Relaxed point defects in Y6MoO12 (R-3)

Each is one defect in a periodic cell, named by the atoms that it adds and removes. Nearby atoms may have rearranged, and its site needn't be the most stable one. Unless it was free, the lattice is the bulk crystal's, which may come from another functional.

Y in place of one Mo atom (Mo7O96Y49, charge -3), relaxed in r2SCAN:
152
Lattice="9.7499 -5.6291 -6.2183 -9.7499 -5.6291 -6.2183 0 11.2583 -6.2183" pbc="T T T"
Y 0.856 -2.158 -15.398
Y -2.296 0.337 -15.398
Y 1.44 1.82 -15.398
O -1.233 -1.629 -14.933
O 2.026 -0.253 -14.934
O -0.795 1.883 -14.933
O 1.081 -4.365 -14.527
O -4.32 1.245 -14.528
O 3.239 3.119 -14.528
O -3.276 -3.14 -13.474
O 4.353 -1.27 -13.475
O -1.078 4.405 -13.475
O 0.777 -1.873 -13.046
O -2.009 0.262 -13.045
O 1.233 1.608 -13.046
Y -1.435 -1.795 -12.672
Y 2.272 -0.347 -12.673
Y -0.837 2.141 -12.672
Y 0.8 -7.822 -12.246
Y -2.283 -5.285 -12.214
Y 1.442 -3.828 -12.243
Y -4.037 0.663 -12.244
Y 5.716 0.667 -12.213
Y -7.174 3.217 -12.246
Y 2.594 3.165 -12.244
Y -3.438 4.618 -12.213
Y 6.374 4.603 -12.246
O -1.27 -7.206 -11.771
O 2.03 -5.877 -11.814
O -0.783 -3.74 -11.814
O -6.104 1.181 -11.813
O 3.628 1.193 -11.814
O -2.849 2.547 -11.815
O 6.877 2.503 -11.769
O -5.608 4.704 -11.77
O 4.076 4.696 -11.813
O 1.339 -9.82 -11.368
O -4.358 -4.352 -11.386
O 3.276 -2.502 -11.389
O -3.803 -1.589 -11.389
O 5.943 -1.595 -11.386
O -9.174 3.75 -11.368
O 0.525 4.087 -11.389
O -1.592 5.948 -11.387
O 7.835 6.07 -11.368
O -3.309 -8.66 -10.371
O 4.338 -6.915 -10.405
O -1.075 -1.223 -10.374
O -8.157 -0.299 -10.404
O 1.596 -0.321 -10.375
O -0.521 1.541 -10.375
O 9.156 1.464 -10.371
O -5.845 7.196 -10.371
O 3.821 7.213 -10.405
O 1.233 -4 -9.961
O -4.079 0.93 -9.962
O 2.846 3.068 -9.962
O 0.732 -7.454 -9.909
O -2.03 -5.336 -9.928
O 5.635 0.91 -9.928
O -6.822 3.092 -9.908
O -3.607 4.423 -9.928
O 6.09 4.36 -9.908
Y 2.273 -5.99 -9.563
Y -6.322 1.026 -9.563
Y 4.051 4.963 -9.563
Y -1.461 -7.409 -9.532
Y -0.836 -3.473 -9.54
Y 3.426 1.013 -9.541
Y 7.147 2.439 -9.531
Y -2.589 2.46 -9.54
Y -5.687 4.969 -9.531
Mo 0 0 -9.328
Y -4.051 -4.963 -9.092
Y 5.687 -4.97 -9.125
Y 2.589 -2.46 -9.116
Y -7.148 -2.44 -9.125
Y -3.426 -1.013 -9.115
Y 6.322 -1.027 -9.093
Y 0.836 3.473 -9.116
Y -2.273 5.989 -9.093
Y 1.46 7.409 -9.124
O -6.09 -4.36 -8.748
O 3.607 -4.424 -8.727
O -2.846 -3.068 -8.694
O 6.821 -3.092 -8.748
O -5.635 -0.911 -8.728
O 4.079 -0.93 -8.694
O -1.234 3.999 -8.695
O 2.029 5.335 -8.727
O -0.732 7.453 -8.747
O -3.821 -7.214 -8.251
O 5.845 -7.197 -8.285
O -9.156 -1.465 -8.285
O 0.521 -1.542 -8.281
O -1.596 0.32 -8.281
O 8.157 0.299 -8.252
O 1.075 1.222 -8.282
O -4.338 6.915 -8.251
O 3.309 8.66 -8.285
O -7.835 -6.071 -7.288
O 1.592 -5.949 -7.269
O -0.526 -4.088 -7.267
O 9.174 -3.751 -7.287
O -5.943 1.595 -7.271
O 3.803 1.588 -7.267
O -3.276 2.501 -7.267
O 4.357 4.351 -7.27
O -1.339 9.819 -7.288
O 5.608 -4.705 -6.886
O -6.877 -2.503 -6.886
O 1.27 7.205 -6.885
O -4.076 -4.696 -6.843
O 2.848 -2.547 -6.841
O -3.628 -1.194 -6.841
O 6.103 -1.181 -6.843
O 0.783 3.739 -6.842
O -2.03 5.876 -6.842
Y -6.375 -4.604 -6.41
Y 3.437 -4.619 -6.443
Y -2.594 -3.166 -6.412
Y 7.174 -3.217 -6.41
Y -5.717 -0.668 -6.443
Y 4.037 -0.664 -6.412
Y -1.442 3.827 -6.413
Y 2.283 5.284 -6.442
Y -0.801 7.821 -6.41
Mo 0 -5.629 -6.219
Mo -4.875 2.814 -6.219
Mo 4.875 2.814 -6.219
Y 0.836 -2.141 -5.984
Y -2.272 0.347 -5.983
Y 1.435 1.794 -5.984
O -1.233 -1.608 -5.61
O 2.009 -0.263 -5.611
O -0.777 1.872 -5.609
O 1.078 -4.406 -5.181
O -4.353 1.269 -5.181
O 3.275 3.139 -5.182
O -3.239 -3.119 -4.128
O 4.32 -1.246 -4.128
O -1.082 4.365 -4.128
O 0.795 -1.883 -3.723
O -2.026 0.252 -3.722
O 1.233 1.628 -3.723
Y -1.44 -1.821 -3.258
Y 2.296 -0.338 -3.258
Y -0.856 2.158 -3.258
Mo -4.875 -2.815 -3.11
Mo 4.875 -2.815 -3.11
Mo 0 5.629 -3.11
Y 0 0 0
